Relaxed structures from a DFT study of an ordered alloy with Sn on 1 of 8 Si sites in Si (Fd-3m); neutral Si7Sn cell of symmetry P-43m, in tension along [111]

They can include metastable forms, forms that only their symmetry keeps from distorting, and reference structures, such as a clean host or a free molecule. Many lattices were held, and may come from another functional.

The crystal with its guest (Si7Sn), relaxed in r2SCAN with its tensile strain held at 1% and its other strains free:
{"group": "R3m", "cell": {"a": 7.876, "c": 9.759}, "sites": [["Si", "3a", 0, 0, 0.2615], ["Si", "9b", 0.0154, 0.5077, 0.2455], ["Si", "9b", 0.1668, 0.3336, 0.3336], ["Sn", "3a", 0, 0, 0.0011]]}

The crystal with its guest (Si7Sn), relaxed in r2SCAN with its tensile strain held at 2.5% and its other strains free:
{"group": "R3m", "cell": {"a": 7.857, "c": 9.904}, "sites": [["Si", "3a", 0, 0, 0.2613], ["Si", "9b", 0.0148, 0.5074, 0.2447], ["Si", "9b", 0.167, 0.334, 0.3339], ["Sn", "3a", 0, 0, 0.0029]]}

The crystal with its guest (Si7Sn), relaxed in r2SCAN with its tensile strain held at 5% and its other strains free:
{"group": "R3m", "cell": {"a": 7.828, "c": 10.146}, "sites": [["Si", "3a", 0, 0, 0.2611], ["Si", "9b", 0.0142, 0.5071, 0.2436], ["Si", "9b", 0.1674, 0.3347, 0.3342], ["Sn", "3a", 0, 0, 0.0053]]}

The crystal with its guest (Si7Sn), relaxed in r2SCAN with its tensile strain held at 7.5% and its other strains free:
{"group": "R3m", "cell": {"a": 7.804, "c": 10.387}, "sites": [["Si", "3a", 0, 0, 0.2607], ["Si", "9b", 0.0132, 0.5066, 0.2432], ["Si", "9b", 0.1676, 0.3352, 0.3342], ["Sn", "3a", 0, 0, 0.0071]]}

The crystal with its guest (Si7Sn), relaxed in r2SCAN with its tensile strain held at 10% and its other strains free:
{"group": "R3m", "cell": {"a": 7.785, "c": 10.629}, "sites": [["Si", "3a", 0, 0, 0.2605], ["Si", "9b", 0.0128, 0.5064, 0.2429], ["Si", "9b", 0.1679, 0.3358, 0.334], ["Sn", "3a", 0, 0, 0.0086]]}

The crystal with its guest (Si7Sn), relaxed in r2SCAN with its tensile strain held at 12.5% and its other strains free:
{"group": "R3m", "cell": {"a": 7.77, "c": 10.87}, "sites": [["Si", "3a", 0, 0, 0.2606], ["Si", "9b", 0.0126, 0.5063, 0.243], ["Si", "9b", 0.1681, 0.3362, 0.3335], ["Sn", "3a", 0, 0, 0.0101]]}

The crystal with its guest (Si7Sn), relaxed in r2SCAN with its tensile strain held at 15% and its other strains free:
{"group": "R3m", "cell": {"a": 7.757, "c": 11.112}, "sites": [["Si", "3a", 0, 0, 0.2605], ["Si", "9b", 0.0125, 0.5062, 0.2436], ["Si", "9b", 0.1684, 0.3367, 0.3327], ["Sn", "3a", 0, 0, 0.0109]]}

The crystal with its guest (Si7Sn), relaxed in r2SCAN with its tensile strain held at 20% and its other strains free:
{"group": "R3m", "cell": {"a": 7.738, "c": 11.595}, "sites": [["Si", "3a", 0, 0, 0.2604], ["Si", "9b", 0.0121, 0.506, 0.2459], ["Si", "9b", 0.1687, 0.3373, 0.3298], ["Sn", "3a", 0, 0, 0.0125]]}

The crystal with its guest (Si7Sn), relaxed in r2SCAN with its tensile strain held at 22.5% and its other strains free:
{"group": "R3m", "cell": {"a": 7.726, "c": 11.837}, "sites": [["Si", "3a", 0, 0, 0.2601], ["Si", "9b", 0.0119, 0.506, 0.2475], ["Si", "9b", 0.1687, 0.3375, 0.328], ["Sn", "3a", 0, 0, 0.0133]]}

The crystal with its guest (Si7Sn), relaxed in r2SCAN with its tensile strain held at 17.5% and its other strains free:
{"group": "R3m", "cell": {"a": 7.746, "c": 11.353}, "sites": [["Si", "3a", 0, 0, 0.2604], ["Si", "9b", 0.0123, 0.5061, 0.2445], ["Si", "9b", 0.1686, 0.3371, 0.3314], ["Sn", "3a", 0, 0, 0.0118]]}

The crystal with its guest (Si7Sn), relaxed in PBEsol with its tensile strain held at 1% and its other strains free:
{"group": "R3m", "cell": {"a": 7.862, "c": 9.744}, "sites": [["Si", "3a", 0, 0, 0.2616], ["Si", "9b", 0.0155, 0.5078, 0.2454], ["Si", "9b", 0.1668, 0.3336, 0.3337], ["Sn", "3a", 0, 0, 0.0012]]}

The crystal with its guest (Si7Sn), relaxed in PBEsol with its tensile strain held at 2.5% and its other strains free:
{"group": "R3m", "cell": {"a": 7.84, "c": 9.888}, "sites": [["Si", "3a", 0, 0, 0.2616], ["Si", "9b", 0.0148, 0.5074, 0.2444], ["Si", "9b", 0.1671, 0.3342, 0.3339], ["Sn", "3a", 0, 0, 0.0033]]}

The crystal with its guest (Si7Sn), relaxed in PBEsol with its tensile strain held at 5% and its other strains free:
{"group": "R3m", "cell": {"a": 7.806, "c": 10.129}, "sites": [["Si", "3a", 0, 0, 0.2615], ["Si", "9b", 0.0138, 0.5069, 0.2431], ["Si", "9b", 0.1676, 0.3352, 0.3343], ["Sn", "3a", 0, 0, 0.0062]]}

The crystal with its guest (Si7Sn), relaxed in PBEsol with its tensile strain held at 7.5% and its other strains free:
{"group": "R3m", "cell": {"a": 7.776, "c": 10.371}, "sites": [["Si", "3a", 0, 0, 0.2612], ["Si", "9b", 0.0132, 0.5066, 0.2424], ["Si", "9b", 0.1679, 0.3357, 0.3345], ["Sn", "3a", 0, 0, 0.0082]]}

The crystal with its guest (Si7Sn), relaxed in PBEsol with its tensile strain held at 10% and its other strains free:
{"group": "R3m", "cell": {"a": 7.749, "c": 10.612}, "sites": [["Si", "3a", 0, 0, 0.2613], ["Si", "9b", 0.0128, 0.5064, 0.2417], ["Si", "9b", 0.1683, 0.3365, 0.3345], ["Sn", "3a", 0, 0, 0.01]]}

The crystal with its guest (Si7Sn), relaxed in PBEsol with its tensile strain held at 12.5% and its other strains free:
{"group": "R3m", "cell": {"a": 7.727, "c": 10.853}, "sites": [["Si", "3a", 0, 0, 0.261], ["Si", "9b", 0.0126, 0.5063, 0.2416], ["Si", "9b", 0.1685, 0.337, 0.3344], ["Sn", "3a", 0, 0, 0.0113]]}

The crystal with its guest (Si7Sn), relaxed in PBEsol with its tensile strain held at 15% and its other strains free:
{"group": "R3m", "cell": {"a": 7.708, "c": 11.094}, "sites": [["Si", "3a", 0, 0, 0.2611], ["Si", "9b", 0.0124, 0.5062, 0.2417], ["Si", "9b", 0.1689, 0.3377, 0.3338], ["Sn", "3a", 0, 0, 0.0125]]}

The crystal with its guest (Si7Sn), relaxed in PBEsol with its tensile strain held at 20% and its other strains free:
{"group": "R3m", "cell": {"a": 7.664, "c": 11.577}, "sites": [["Si", "3a", 0, 0, 0.2607], ["Si", "9b", 0.0124, 0.5062, 0.2428], ["Si", "9b", 0.1692, 0.3384, 0.3322], ["Sn", "3a", 0, 0, 0.0145]]}

The crystal with its guest (Si7Sn), relaxed in PBEsol with its tensile strain held at 22.5% and its other strains free:
{"group": "R3m", "cell": {"a": 7.637, "c": 11.818}, "sites": [["Si", "3a", 0, 0, 0.2606], ["Si", "9b", 0.0124, 0.5062, 0.2437], ["Si", "9b", 0.1692, 0.3385, 0.3308], ["Sn", "3a", 0, 0, 0.016]]}

The crystal with its guest (Si7Sn), relaxed in PBEsol with its tensile strain held at 17.5% and its other strains free:
{"group": "R3m", "cell": {"a": 7.688, "c": 11.335}, "sites": [["Si", "3a", 0, 0, 0.2606], ["Si", "9b", 0.0123, 0.5062, 0.2424], ["Si", "9b", 0.169, 0.338, 0.3329], ["Sn", "3a", 0, 0, 0.0136]]}

The crystal with its guest (Si7Sn), relaxed in RPBE with its tensile strain held at 1% and its other strains free:
{"group": "R3m", "cell": {"a": 7.971, "c": 9.876}, "sites": [["Si", "3a", 0, 0, 0.2617], ["Si", "9b", 0.0157, 0.5079, 0.2455], ["Si", "9b", 0.1668, 0.3336, 0.3336], ["Sn", "3a", 0, 0, 0.0011]]}

The crystal with its guest (Si7Sn), relaxed in RPBE with its tensile strain held at 2.5% and its other strains free:
{"group": "R3m", "cell": {"a": 7.953, "c": 10.022}, "sites": [["Si", "3a", 0, 0, 0.2616], ["Si", "9b", 0.0152, 0.5076, 0.2447], ["Si", "9b", 0.167, 0.334, 0.3339], ["Sn", "3a", 0, 0, 0.0027]]}

The crystal with its guest (Si7Sn), relaxed in RPBE with its tensile strain held at 5% and its other strains free:
{"group": "R3m", "cell": {"a": 7.926, "c": 10.267}, "sites": [["Si", "3a", 0, 0, 0.2614], ["Si", "9b", 0.0145, 0.5072, 0.2437], ["Si", "9b", 0.1673, 0.3347, 0.3341], ["Sn", "3a", 0, 0, 0.0052]]}

The crystal with its guest (Si7Sn), relaxed in RPBE with its tensile strain held at 7.5% and its other strains free:
{"group": "R3m", "cell": {"a": 7.904, "c": 10.511}, "sites": [["Si", "3a", 0, 0, 0.2609], ["Si", "9b", 0.0139, 0.5069, 0.2433], ["Si", "9b", 0.1675, 0.3351, 0.3342], ["Sn", "3a", 0, 0, 0.0067]]}

The crystal with its guest (Si7Sn), relaxed in RPBE with its tensile strain held at 10% and its other strains free:
{"group": "R3m", "cell": {"a": 7.889, "c": 10.756}, "sites": [["Si", "3a", 0, 0, 0.261], ["Si", "9b", 0.0138, 0.5069, 0.2431], ["Si", "9b", 0.1677, 0.3355, 0.3338], ["Sn", "3a", 0, 0, 0.0083]]}

The crystal with its guest (Si7Sn), relaxed in RPBE with its tensile strain held at 12.5% and its other strains free:
{"group": "R3m", "cell": {"a": 7.873, "c": 11.0}, "sites": [["Si", "3a", 0, 0, 0.2608], ["Si", "9b", 0.0134, 0.5067, 0.2432], ["Si", "9b", 0.168, 0.336, 0.3334], ["Sn", "3a", 0, 0, 0.0094]]}

The crystal with its guest (Si7Sn), relaxed in RPBE with its tensile strain held at 15% and its other strains free:
{"group": "R3m", "cell": {"a": 7.86, "c": 11.245}, "sites": [["Si", "3a", 0, 0, 0.2605], ["Si", "9b", 0.0135, 0.5067, 0.2439], ["Si", "9b", 0.1682, 0.3365, 0.3326], ["Sn", "3a", 0, 0, 0.01]]}

The crystal with its guest (Si7Sn), relaxed in RPBE with its tensile strain held at 20% and its other strains free:
{"group": "R3m", "cell": {"a": 7.838, "c": 11.734}, "sites": [["Si", "3a", 0, 0, 0.2604], ["Si", "9b", 0.0134, 0.5067, 0.2462], ["Si", "9b", 0.1686, 0.3371, 0.3298], ["Sn", "3a", 0, 0, 0.0115]]}

The crystal with its guest (Si7Sn), relaxed in RPBE with its tensile strain held at 17.5% and its other strains free:
{"group": "R3m", "cell": {"a": 7.85, "c": 11.489}, "sites": [["Si", "3a", 0, 0, 0.2605], ["Si", "9b", 0.0133, 0.5067, 0.2448], ["Si", "9b", 0.1684, 0.3368, 0.3313], ["Sn", "3a", 0, 0, 0.011]]}
